Relaxed structures from a DFT study of these cases:
- the reaction Mo(CO)6 → Mo(CO)5* + CO on amorphous MoO3 with 4.1 OH per nm² (a model of molybdenum's native oxide)
- Mo(CO)6 adsorbed on amorphous MoO3 with 4.1 OH per nm² (a model of molybdenum's native oxide)

They can include metastable forms and reference structures, such as a clean host or a free molecule. Learned potentials proposed many of the starting structures, and made any amorphous part.

A slab (C6H6Mo25O81), relaxed in r2SCAN+rVV10 with the first 43 atoms held:
118
Lattice="13 0 0 -6.5 11.2583 0 0 0 32.5" pbc="T T F"
O -2.15 4.494 6
O -0.95 9.185 7.228
O 8.567 1.091 7.396
Mo -2.117 4.834 7.626
O -1.539 6.527 7.747
O 6.435 5.624 7.984
O 9.152 5.327 8.115
O -0.499 4.086 8.322
O 10.257 3.019 8.43
O 5.812 8.746 8.506
O 2.169 2.164 8.592
O 3.189 4.625 8.637
Mo -1.074 8.255 8.609
O 0.763 7.199 8.722
Mo 8.962 1.84 8.828
O 2.924 8.847 8.979
O 7.749 3.328 9.081
Mo 7.602 5.463 9.164
O -2.623 8.65 9.317
O 4.824 2.537 9.488
Mo 2.947 3.269 9.6
O 0.022 9.267 9.84
O 9.829 0.616 9.915
O -0.38 1.605 9.936
O 7.693 7.056 9.885
Mo 1.635 8.255 9.87
Mo -0.29 3.282 9.985
O -5.095 9.765 10.029
O 7.378 1.193 10.089
Mo 6.277 8.704 10.109
O -2.503 11.09 10.23
Mo 6.331 2.698 10.397
O 1.331 3.843 10.587
O 6.424 4.612 10.554
O -1.199 6.78 10.633
O 5.244 7.024 10.683
O 5.21 9.742 10.908
Mo -3.538 9.984 10.949
O 9.081 5.018 10.977
O -1.529 3.874 11.064
O 2.178 7.141 11.236
O 3.85 4.557 11.278
O 2.118 9.838 11.312
O 3.044 2.048 11.458
Mo 9.015 0.253 11.622
O 9.072 2.455 11.708
Mo 4.909 5.764 11.888
O -2.72 8.583 11.973
O 5.963 2.445 12.054
Mo 9.686 4.041 12.273
Mo -1.508 7.235 12.257
O 7.117 8.277 12.35
O -4.081 10.897 12.352
O 10.313 0.204 12.666
O 7.519 0.509 12.845
O 0.156 7.753 12.755
O -2.123 5.743 12.938
O 0.851 2.004 13.01
Mo 2.756 1.693 13.139
O 6.147 5.148 13.081
O 3.915 6.668 13.079
Mo 1.956 7.102 13.209
O 11.107 3.089 13.497
O 4.559 0.738 13.622
O 8.635 4.414 13.616
O 3.297 3.104 13.872
O 1.479 5.647 13.907
Mo 6.283 1.176 13.993
Mo 7.068 8.384 14.085
Mo -0.512 2.259 14.244
O -1.88 8.016 14.439
O 2.201 8.293 14.408
O 6.619 2.87 14.595
O 5.633 9.231 14.64
O -4.523 9.186 14.727
O 7.227 6.72 14.835
O 11.978 0.739 14.935
O 2.157 0.774 14.945
Mo 6.796 4.752 14.882
H 2.822 9.569 15.009
H -2.234 10.726 14.97
O 6.589 0.243 15.349
O 3.303 10.385 15.344
O 0.099 3.249 15.489
O 5.365 4.98 15.707
O -2.471 10.355 15.844
H -0.785 4.652 15.892
H 8.552 6.835 15.907
Mo -2.433 8.343 16.039
O -1.515 5.284 16.092
O 8.039 4.618 16.212
Mo 4.851 10.41 16.293
O -3.575 6.799 16.362
Mo -4.411 11.002 16.412
O 4.482 2.309 16.491
O 10.218 2.902 16.598
O 6.865 10.581 16.599
O 2.554 6.524 16.654
Mo 9.92 4.578 16.813
O -1.136 8.076 17.044
H 10.719 1.404 17.19
O 4.776 9.035 17.24
C 4.042 3.016 17.279
C 2.841 5.705 17.394
O -3.837 9.242 17.351
O 10.949 0.48 17.479
O 2.375 0.778 17.695
H -4.499 8.711 17.808
O 0.382 3.109 18.523
O 9.924 4.836 18.469
C 1.452 3.498 18.608
Mo 3.365 4.259 18.751
C 5.234 5.096 18.8
O 6.266 5.589 18.769
C 3.866 2.794 20.107
C 2.77 5.484 20.297
O 4.135 1.968 20.846
O 2.455 6.161 21.159

A slab (C6H6Mo25O81), relaxed in r2SCAN+rVV10 with the first 43 atoms held:
118
Lattice="13 0 0 -6.5 11.2583 0 0 0 32.5" pbc="T T F"
O -2.15 4.494 6
O -0.95 9.185 7.228
O 8.567 1.091 7.396
Mo -2.117 4.834 7.626
O -1.539 6.527 7.747
O 6.435 5.624 7.984
O 9.152 5.327 8.115
O -0.499 4.086 8.322
O 10.257 3.019 8.43
O 5.812 8.746 8.506
O 2.169 2.164 8.592
O 3.189 4.625 8.637
Mo -1.074 8.255 8.609
O 0.763 7.199 8.722
Mo 8.962 1.84 8.828
O 2.924 8.847 8.979
O 7.749 3.328 9.081
Mo 7.602 5.463 9.164
O -2.623 8.65 9.317
O 4.824 2.537 9.488
Mo 2.947 3.269 9.6
O 0.022 9.267 9.84
O 9.829 0.616 9.915
O -0.38 1.605 9.936
O 7.693 7.056 9.885
Mo 1.635 8.255 9.87
Mo -0.29 3.282 9.985
O -5.095 9.765 10.029
O 7.378 1.193 10.089
Mo 6.277 8.704 10.109
O -2.503 11.09 10.23
Mo 6.331 2.698 10.397
O 1.331 3.843 10.587
O 6.424 4.612 10.554
O -1.199 6.78 10.633
O 5.244 7.024 10.683
O 5.21 9.742 10.908
Mo -3.538 9.984 10.949
O 9.081 5.018 10.977
O -1.529 3.874 11.064
O 2.178 7.141 11.236
O 3.85 4.557 11.278
O 2.118 9.838 11.312
O 3.015 2.062 11.438
Mo 9.026 0.27 11.642
O 9.087 2.43 11.704
Mo 4.897 5.771 11.885
O -2.735 8.565 11.987
O 5.975 2.459 12.052
Mo 9.764 4.039 12.224
Mo -1.51 7.238 12.26
O -4.105 10.891 12.335
O 7.064 8.264 12.43
O 10.303 0.192 12.714
O 0.155 7.79 12.757
O 7.51 0.488 12.851
O -2.11 5.734 12.938
O 0.826 1.954 13.043
Mo 2.773 1.717 13.129
O 6.08 5.094 13.143
O 3.921 6.694 13.061
Mo 1.97 7.246 13.198
O 4.523 0.84 13.5
O 11.091 3.077 13.517
O 8.648 4.395 13.63
O 3.199 3.179 13.846
Mo 6.253 1.117 13.988
O 1.571 5.885 14.109
Mo 7.095 8.375 14.168
O 2.328 8.56 14.229
Mo -0.516 2.254 14.268
O 6.81 2.741 14.539
O -1.859 7.924 14.464
Mo 7.114 4.63 14.67
O -4.443 9.132 14.778
O 5.709 9.273 14.822
O 2.26 0.763 14.938
O 7.173 6.713 14.889
O 11.991 0.761 15.02
H 2.963 9.657 15.065
O 6.425 0.133 15.372
O 0.087 3.285 15.489
O 3.414 10.349 15.635
O 5.19 4.656 15.794
H -1.482 10.746 15.797
H 8.53 6.796 15.927
O -2.344 10.27 15.949
H -0.832 4.561 16.047
Mo -2.419 8.286 16.057
O 4.619 2.461 16.241
O 7.972 4.584 16.275
O -1.521 5.211 16.335
C 4.757 3.625 16.382
O -3.591 6.741 16.37
Mo -4.24 11.026 16.419
Mo 5.021 10.446 16.46
O -5.984 10.697 16.68
O 10.128 2.899 16.777
O 2.483 7.569 16.92
Mo 9.849 4.58 16.963
O -1.128 7.973 17.063
C 3.235 6.766 17.187
H 10.788 1.437 17.306
O -3.839 9.196 17.364
O 5.029 9.118 17.496
O 11.116 0.552 17.613
O 2.66 0.829 17.648
H -4.597 8.68 17.663
C 2.7 4.18 17.892
Mo 4.474 5.22 17.901
O 1.688 3.671 17.963
C 6.15 6.448 18.109
O 7.065 7.094 18.3
O 9.757 4.866 18.615
C 5.634 3.797 18.794
O 6.275 3.028 19.337
C 3.897 5.582 19.785
O 3.577 5.769 20.863

A slab (C6H6Mo25O81), relaxed in r2SCAN+rVV10 with the first 43 atoms held:
118
Lattice="13 0 0 -6.5 11.2583 0 0 0 32.5" pbc="T T F"
O -2.15 4.494 6
O -0.95 9.185 7.228
O 8.567 1.091 7.396
Mo -2.117 4.834 7.626
O -1.539 6.527 7.747
O 6.435 5.624 7.984
O 9.152 5.327 8.115
O -0.499 4.086 8.322
O 10.257 3.019 8.43
O 5.812 8.746 8.506
O 2.169 2.164 8.592
O 3.189 4.625 8.637
Mo -1.074 8.255 8.609
O 0.763 7.199 8.722
Mo 8.962 1.84 8.828
O 2.924 8.847 8.979
O 7.749 3.328 9.081
Mo 7.602 5.463 9.164
O -2.623 8.65 9.317
O 4.824 2.537 9.488
Mo 2.947 3.269 9.6
O 0.022 9.267 9.84
O 9.829 0.616 9.915
O -0.38 1.605 9.936
O 7.693 7.056 9.885
Mo 1.635 8.255 9.87
Mo -0.29 3.282 9.985
O -5.095 9.765 10.029
O 7.378 1.193 10.089
Mo 6.277 8.704 10.109
O -2.503 11.09 10.23
Mo 6.331 2.698 10.397
O 1.331 3.843 10.587
O 6.424 4.612 10.554
O -1.199 6.78 10.633
O 5.244 7.024 10.683
O 5.21 9.742 10.908
Mo -3.538 9.984 10.949
O 9.081 5.018 10.977
O -1.529 3.874 11.064
O 2.178 7.141 11.236
O 3.85 4.557 11.278
O 2.118 9.838 11.312
O 3.021 2.06 11.443
Mo 9.019 0.252 11.621
O 9.078 2.447 11.699
Mo 4.905 5.765 11.886
O -2.709 8.588 11.986
O 5.994 2.457 12.059
Mo 9.678 4.036 12.273
Mo -1.51 7.229 12.261
O -4.104 10.903 12.334
O 7.129 8.275 12.354
O 10.319 0.196 12.661
O 0.16 7.744 12.762
O 7.539 0.501 12.881
O -2.139 5.736 12.93
O 0.833 2.013 13.025
Mo 2.734 1.696 13.124
O 6.146 5.134 13.069
O 3.912 6.662 13.08
Mo 1.943 7.063 13.215
O 4.571 0.785 13.473
O 11.092 3.094 13.508
O 8.613 4.38 13.615
O 1.467 5.578 13.843
O 3.291 3.09 13.881
Mo 6.24 1.164 13.955
Mo 7.126 8.367 14.091
Mo -0.535 2.25 14.254
O -1.848 7.937 14.472
O 2.199 8.184 14.484
O 6.549 2.84 14.608
O -4.445 9.152 14.71
O 5.713 9.226 14.692
O 7.238 6.693 14.819
O 2.238 0.715 14.894
O 11.969 0.708 14.903
Mo 6.769 4.735 14.87
H 2.887 9.463 15.067
O 6.392 0.207 15.355
O 3.364 10.285 15.389
O 0.07 3.197 15.534
O 5.327 4.974 15.672
H -1.527 10.751 15.811
H -0.788 4.588 15.986
H 8.54 6.789 15.97
O -2.372 10.263 15.971
Mo -2.407 8.275 16.069
O 7.989 4.584 16.217
O -1.516 5.224 16.181
Mo 4.923 10.403 16.315
O -3.56 6.719 16.357
Mo -4.312 10.989 16.39
O 10.163 2.859 16.541
O -6.058 10.662 16.611
Mo 9.878 4.532 16.818
O 2.671 6.165 16.836
H 10.697 1.403 17.136
O -1.114 7.979 17.073
O 4.888 9.066 17.321
O -3.905 9.156 17.31
O 10.978 0.5 17.453
O 2.573 0.814 17.603
H -4.654 8.616 17.599
O 5.463 2.68 17.677
C 3.366 5.865 17.687
O 6.977 7.04 17.959
C 5.164 3.629 18.239
C 6.127 6.408 18.409
O 9.838 4.722 18.483
Mo 4.617 5.339 19.243
C 3.062 4.297 20.126
C 4.041 7.049 20.232
O 2.207 3.726 20.616
C 5.857 4.823 20.798
O 3.726 8.003 20.769
O 6.55 4.539 21.658

A slab (C6H6Mo25O81), relaxed in r2SCAN+rVV10 with the first 43 atoms held:
118
Lattice="13 0 0 -6.5 11.2583 0 0 0 32.5" pbc="T T F"
O -2.15 4.494 6
O -0.95 9.185 7.228
O 8.567 1.091 7.396
Mo -2.117 4.834 7.626
O -1.539 6.527 7.747
O 6.435 5.624 7.984
O 9.152 5.327 8.115
O -0.499 4.086 8.322
O 10.257 3.019 8.43
O 5.812 8.746 8.506
O 2.169 2.164 8.592
O 3.189 4.625 8.637
Mo -1.074 8.255 8.609
O 0.763 7.199 8.722
Mo 8.962 1.84 8.828
O 2.924 8.847 8.979
O 7.749 3.328 9.081
Mo 7.602 5.463 9.164
O -2.623 8.65 9.317
O 4.824 2.537 9.488
Mo 2.947 3.269 9.6
O 0.022 9.267 9.84
O 9.829 0.616 9.915
O -0.38 1.605 9.936
O 7.693 7.056 9.885
Mo 1.635 8.255 9.87
Mo -0.29 3.282 9.985
O -5.095 9.765 10.029
O 7.378 1.193 10.089
Mo 6.277 8.704 10.109
O -2.503 11.09 10.23
Mo 6.331 2.698 10.397
O 1.331 3.843 10.587
O 6.424 4.612 10.554
O -1.199 6.78 10.633
O 5.244 7.024 10.683
O 5.21 9.742 10.908
Mo -3.538 9.984 10.949
O 9.081 5.018 10.977
O -1.529 3.874 11.064
O 2.178 7.141 11.236
O 3.85 4.557 11.278
O 2.118 9.838 11.312
O 3.045 2.054 11.455
Mo 9.027 0.268 11.64
O 9.09 2.438 11.704
Mo 4.9 5.769 11.883
O 5.951 2.444 12.047
O -2.741 8.565 11.971
Mo 9.763 4.042 12.228
Mo -1.508 7.244 12.257
O -4.09 10.89 12.347
O 7.028 8.263 12.431
O 10.309 0.197 12.708
O 7.517 0.507 12.826
O 0.157 7.78 12.763
O -2.113 5.752 12.947
O 0.857 2.003 13.032
Mo 2.797 1.71 13.145
O 6.086 5.092 13.137
O 3.928 6.694 13.062
Mo 1.976 7.235 13.198
O 11.111 3.096 13.509
O 4.513 0.757 13.637
O 8.652 4.405 13.636
O 3.269 3.157 13.862
Mo 6.3 1.109 14.027
O 1.577 5.865 14.099
Mo 7.021 8.382 14.17
O 2.32 8.542 14.24
Mo -0.491 2.284 14.26
O -1.891 8.024 14.422
O 6.822 2.761 14.547
Mo 7.106 4.64 14.672
O -4.522 9.133 14.795
O 5.632 9.289 14.806
O 2.158 0.799 14.947
O 7.11 6.727 14.897
H -2.263 10.763 14.918
O 12.004 0.791 15.006
H 2.901 9.716 15.024
O 6.616 0.164 15.373
O 0.089 3.321 15.486
O 3.346 10.448 15.547
O 5.193 4.666 15.799
O -2.466 10.385 15.802
H 8.494 6.864 15.914
H -0.85 4.648 15.963
Mo -2.475 8.378 16.006
O -1.55 5.3 16.212
O 4.642 2.477 16.307
O 7.977 4.633 16.278
O -3.619 6.829 16.345
C 4.771 3.645 16.413
Mo 4.929 10.489 16.423
Mo -4.345 11.081 16.445
O -6.071 10.68 16.704
O 10.159 2.975 16.767
Mo 9.858 4.653 16.922
O 2.398 7.553 16.906
O -1.19 8.1 17.028
C 3.186 6.783 17.163
H 10.753 1.502 17.275
O -3.797 9.317 17.389
O 4.868 9.157 17.451
O 11.04 0.598 17.573
O 2.523 0.903 17.667
H -4.499 8.8 17.8
C 2.712 4.228 17.918
Mo 4.476 5.285 17.891
O 1.697 3.727 18.003
C 6.123 6.558 18.055
O 7.02 7.236 18.228
O 9.815 4.974 18.57
C 5.67 3.908 18.811
O 6.329 3.168 19.371
C 3.91 5.685 19.768
O 3.598 5.892 20.846

A slab (H6Mo24O75), relaxed in r2SCAN+rVV10 with the first 43 atoms held:
105
Lattice="13 0 0 -6.5 11.2583 0 0 0 32.5" pbc="T T F"
O -2.15 4.494 6
O -0.95 9.185 7.228
O 8.567 1.091 7.396
Mo -2.117 4.834 7.626
O -1.539 6.527 7.747
O 6.435 5.624 7.984
O 9.152 5.327 8.115
O -0.499 4.086 8.322
O 10.257 3.019 8.43
O 5.812 8.746 8.506
O 2.169 2.164 8.592
O 3.189 4.625 8.637
Mo -1.074 8.255 8.609
O 0.763 7.199 8.722
Mo 8.962 1.84 8.828
O 2.924 8.847 8.979
O 7.749 3.328 9.081
Mo 7.602 5.463 9.164
O -2.623 8.65 9.317
O 4.824 2.537 9.488
Mo 2.947 3.269 9.6
O 0.022 9.267 9.84
O 9.829 0.616 9.915
O -0.38 1.605 9.936
O 7.693 7.056 9.885
Mo 1.635 8.255 9.87
Mo -0.29 3.282 9.985
O -5.095 9.765 10.029
O 7.378 1.193 10.089
Mo 6.277 8.704 10.109
O -2.503 11.09 10.23
Mo 6.331 2.698 10.397
O 1.331 3.843 10.587
O 6.424 4.612 10.554
O -1.199 6.78 10.633
O 5.244 7.024 10.683
O 5.21 9.742 10.908
Mo -3.538 9.984 10.949
O 9.081 5.018 10.977
O -1.529 3.874 11.064
O 2.178 7.141 11.236
O 3.85 4.557 11.278
O 2.118 9.838 11.312
O 3.019 2.054 11.429
Mo 9.026 0.251 11.623
O 9.081 2.443 11.697
Mo 4.906 5.762 11.887
O -2.707 8.588 11.989
O 5.999 2.463 12.061
Mo 9.673 4.036 12.276
Mo -1.513 7.225 12.261
O -4.106 10.902 12.332
O 7.142 8.261 12.356
O 10.324 0.19 12.667
O 0.157 7.74 12.769
O 7.545 0.506 12.88
O -2.142 5.731 12.925
O 0.833 2.015 13.021
Mo 2.736 1.702 13.114
O 6.122 5.126 13.101
O 3.909 6.665 13.072
Mo 1.938 7.056 13.213
O 4.577 0.786 13.454
O 11.09 3.091 13.507
O 8.604 4.377 13.611
O 1.469 5.562 13.825
Mo 6.241 1.166 13.947
O 3.3 3.101 13.856
Mo 7.133 8.366 14.092
Mo -0.535 2.25 14.25
O -1.862 7.909 14.477
O 2.202 8.156 14.499
O 6.533 2.836 14.621
O -4.431 9.131 14.721
O 5.736 9.26 14.669
O 7.209 6.697 14.847
O 2.267 0.725 14.871
O 11.967 0.712 14.913
Mo 6.741 4.731 14.902
H 2.909 9.426 15.106
O 6.391 0.201 15.345
O 3.378 10.246 15.439
O 0.07 3.207 15.521
O 5.327 4.95 15.75
H -1.504 10.731 15.789
H -0.805 4.615 15.918
H 8.53 6.788 15.928
O -2.358 10.255 15.948
O -1.551 5.237 16.087
Mo -2.42 8.268 16.07
O 8 4.577 16.214
Mo 4.959 10.408 16.321
O -3.605 6.744 16.395
Mo -4.275 11.017 16.382
O 10.179 2.852 16.557
O -6.019 10.71 16.6
Mo 9.885 4.527 16.803
O -1.134 7.966 17.081
H 10.715 1.388 17.166
O 5.025 9.062 17.311
O -3.884 9.198 17.331
O 11.004 0.486 17.478
O 2.624 0.852 17.579
H -4.639 8.688 17.643
O 9.898 4.749 18.464

A slab (C5H6Mo25O80), relaxed in r2SCAN+rVV10 with the first 43 atoms held:
116
Lattice="13 0 0 -6.5 11.2583 0 0 0 32.5" pbc="T T F"
O -2.151 4.494 6
O -0.95 9.185 7.229
O 8.567 1.091 7.396
Mo -2.117 4.834 7.626
O -1.539 6.527 7.747
O 6.435 5.624 7.984
O 9.152 5.327 8.115
O -0.499 4.087 8.322
O 10.257 3.019 8.43
O 5.813 8.746 8.506
O 2.169 2.164 8.592
O 3.189 4.625 8.637
Mo -1.074 8.255 8.609
O 0.763 7.199 8.722
Mo 8.963 1.84 8.828
O 2.924 8.847 8.979
O 7.749 3.328 9.081
Mo 7.602 5.463 9.164
O -2.623 8.65 9.317
O 4.824 2.537 9.488
Mo 2.947 3.269 9.6
O 0.022 9.267 9.84
O 9.829 0.616 9.915
O -0.38 1.605 9.937
O 7.693 7.056 9.885
Mo 1.635 8.255 9.87
Mo -0.291 3.282 9.985
O -5.095 9.765 10.029
O 7.378 1.193 10.089
Mo 6.277 8.704 10.109
O -2.503 11.09 10.23
Mo 6.331 2.698 10.397
O 1.331 3.843 10.587
O 6.424 4.612 10.554
O -1.199 6.78 10.633
O 5.244 7.024 10.683
O 5.21 9.742 10.908
Mo -3.538 9.984 10.949
O 9.081 5.018 10.977
O -1.529 3.874 11.064
O 2.178 7.141 11.236
O 3.85 4.557 11.278
O 2.118 9.838 11.312
O 3.015 2.057 11.422
Mo 9.022 0.252 11.622
O 9.085 2.443 11.693
Mo 4.904 5.762 11.891
O -2.708 8.59 11.994
O 5.998 2.465 12.061
Mo 9.676 4.035 12.272
Mo -1.512 7.226 12.261
O -4.11 10.906 12.328
O 7.163 8.268 12.361
O 10.322 0.191 12.662
O 0.151 7.752 12.768
O 7.541 0.51 12.88
O -2.139 5.729 12.927
O 0.818 2.02 13.01
Mo 2.721 1.703 13.105
O 6.119 5.139 13.11
O 3.894 6.651 13.076
Mo 1.92 7.016 13.209
O 4.569 0.794 13.46
O 11.084 3.083 13.523
O 8.6 4.372 13.602
O 1.413 5.502 13.732
Mo 6.235 1.171 13.948
O 3.286 3.095 13.862
Mo 7.138 8.362 14.096
Mo -0.548 2.22 14.25
O -1.871 7.903 14.494
O 2.162 8.057 14.549
O 6.526 2.842 14.624
O 5.71 9.207 14.653
O 2.219 0.697 14.824
O 7.256 6.697 14.841
O -4.46 9.188 14.76
O 11.946 0.671 14.886
Mo 6.767 4.73 14.906
H 2.878 9.375 15.117
O 6.386 0.208 15.347
O 3.344 10.21 15.408
O 0.057 3.142 15.549
O 5.37 4.971 15.777
H -1.497 10.728 15.787
H -0.788 4.575 15.961
H 8.572 6.782 15.954
O -2.346 10.248 15.958
Mo -2.387 8.265 16.1
O 8.037 4.573 16.204
O -1.514 5.21 16.159
Mo 4.922 10.373 16.306
Mo -4.321 10.94 16.298
O 2.459 4.839 16.371
O -3.57 6.739 16.433
O 10.187 2.833 16.599
O -6.061 10.672 16.592
Mo 9.903 4.509 16.846
C 2.616 3.964 17.087
O -1.08 7.965 17.085
H 10.686 1.359 17.179
O 4.977 9.023 17.288
O -3.861 9.189 17.356
O 10.963 0.445 17.467
O 2.568 0.879 17.469
H -4.593 8.652 17.682
O 6.004 2.639 17.92
C 4.893 2.599 18.192
O 9.88 4.734 18.505
Mo 2.886 2.617 18.619
C 0.845 2.731 18.892
O -0.288 2.845 18.98
C 3.149 4.236 19.746
C 3.148 1.518 20.338
O 3.303 5.169 20.397
O 3.299 0.991 21.34

A slab (C6H6Mo25O81), relaxed in r2SCAN+rVV10 with the first 43 atoms held:
118
Lattice="13 0 0 -6.5 11.2583 0 0 0 32.5" pbc="T T F"
O -2.15 4.494 6
O -0.95 9.185 7.228
O 8.567 1.091 7.396
Mo -2.117 4.834 7.626
O -1.539 6.527 7.747
O 6.435 5.624 7.984
O 9.152 5.327 8.115
O -0.499 4.086 8.322
O 10.257 3.019 8.43
O 5.812 8.746 8.506
O 2.169 2.164 8.592
O 3.189 4.625 8.637
Mo -1.074 8.255 8.609
O 0.763 7.199 8.722
Mo 8.962 1.84 8.828
O 2.924 8.847 8.979
O 7.749 3.328 9.081
Mo 7.602 5.463 9.164
O -2.623 8.65 9.317
O 4.824 2.537 9.488
Mo 2.947 3.269 9.6
O 0.022 9.267 9.84
O 9.829 0.616 9.915
O -0.38 1.605 9.936
O 7.693 7.056 9.885
Mo 1.635 8.255 9.87
Mo -0.29 3.282 9.985
O -5.095 9.765 10.029
O 7.378 1.193 10.089
Mo 6.277 8.704 10.109
O -2.503 11.09 10.23
Mo 6.331 2.698 10.397
O 1.331 3.843 10.587
O 6.424 4.612 10.554
O -1.199 6.78 10.633
O 5.244 7.024 10.683
O 5.21 9.742 10.908
Mo -3.538 9.984 10.949
O 9.081 5.018 10.977
O -1.529 3.874 11.064
O 2.178 7.141 11.236
O 3.85 4.557 11.278
O 2.118 9.838 11.312
O 3.04 2.046 11.457
Mo 9.013 0.254 11.622
O 9.071 2.455 11.708
Mo 4.912 5.761 11.885
O -2.714 8.587 11.975
O 5.964 2.445 12.054
Mo 9.683 4.041 12.274
Mo -1.506 7.235 12.258
O 7.123 8.27 12.34
O -4.084 10.896 12.351
O 10.315 0.206 12.661
O 7.521 0.511 12.85
O 0.16 7.745 12.764
O -2.128 5.747 12.938
O 0.847 2.005 13.012
Mo 2.751 1.693 13.138
O 6.15 5.144 13.08
O 3.918 6.662 13.076
Mo 1.951 7.068 13.206
O 11.108 3.097 13.498
O 4.555 0.738 13.621
O 8.632 4.407 13.62
O 1.479 5.583 13.839
O 3.293 3.105 13.867
Mo 6.278 1.176 13.994
Mo 7.068 8.38 14.075
Mo -0.516 2.26 14.246
O -1.877 8.012 14.443
O 2.203 8.204 14.46
O 6.595 2.871 14.603
O 5.631 9.23 14.62
O -4.526 9.186 14.719
O 7.223 6.72 14.831
O 11.964 0.738 14.926
O 2.152 0.772 14.946
Mo 6.779 4.753 14.885
H 2.82 9.526 15.001
H -2.24 10.715 14.973
O 3.292 10.358 15.306
O 6.577 0.247 15.353
O 0.096 3.242 15.498
O 5.346 4.994 15.701
O -2.479 10.347 15.846
H -0.791 4.65 15.889
H 8.544 6.828 15.899
Mo -2.439 8.335 16.041
O -1.524 5.279 16.087
O 8.021 4.618 16.217
Mo 4.834 10.398 16.269
O -3.582 6.789 16.354
Mo -4.424 10.989 16.405
O 4.366 2.422 16.509
O 10.203 2.896 16.575
O 6.848 10.577 16.588
O 1.706 6.388 16.676
Mo 9.909 4.571 16.802
O -1.148 8.069 17.054
H 10.696 1.391 17.17
O 4.754 9.022 17.213
C 3.843 3.114 17.258
O -3.856 9.226 17.341
C 2.221 5.645 17.371
O 10.913 0.462 17.453
O 2.371 0.752 17.697
H -4.52 8.694 17.794
O 9.918 4.817 18.46
O 0.209 2.818 18.56
C 1.23 3.325 18.624
O 5.78 5.95 18.646
Mo 3.036 4.314 18.706
C 4.8 5.363 18.694
C 3.734 2.956 20.082
C 2.343 5.485 20.25
O 4.102 2.187 20.84
O 1.975 6.133 21.113
